Crystal record: Sc2MoN2O2 (P-6m2)

Sc2MoN2O2 was built from Y2MoN2O2 (P-6m2; itself a randomly generated crystal) by replacing Y by Sc.

VASP relaxed the cell in PBEsol, with PBE PAW potentials (N, O, Sc_sv, Mo_sv), a 520 eV cutoff, Gaussian smearing of 0.1 eV. A copy was also relaxed with the machine-learned potential PET-OMat-S.

Computing times, on virtual CPUs of a shared server
Method | k-points | One run
PBEsol (VASP) | 12×12×4 | 2 min on 2 CPUs
PET-OMat-S | n/a | under 1 s on 1 CPU
One run is the wall time to compute the 7-atom cell from scratch, at fixed geometry with those k-points, plus any analysis of its bands, orbitals and charges, which differs between methods.

A machine-learned potential finds that this structure, once disturbed, distorts and gains at least 181 meV per atom. The density of states is a broadened average over interpolated bands, and can be 20% or more from the value at the Fermi level itself.

Method | Formation energy (eV/atom) | Volume per atom (Å³) | Density of states at E_F (states/eV per atom)
PBEsol | −1.880 | 11.91 | 0.39
PET-OMat-S | n/a | 12.40 | n/a

It has no band gap in PBEsol, and the states at the Fermi level are mainly Mo d.

At 0 K, PET-OMat-S finds it unstable, with imaginary vibration at the zone centre (down to 142i cm⁻¹).

Hexagonal, P-6m2 (No. 187), with a = 3.220 Å, c = 9.281 Å
N 1e (2/3, 1/3, 0), 1d (1/3, 2/3, 1/2)
O 2i (2/3, 1/3, 0.272)
Sc 2g (0, 0, 0.155)
Mo 1f (2/3, 1/3, 1/2)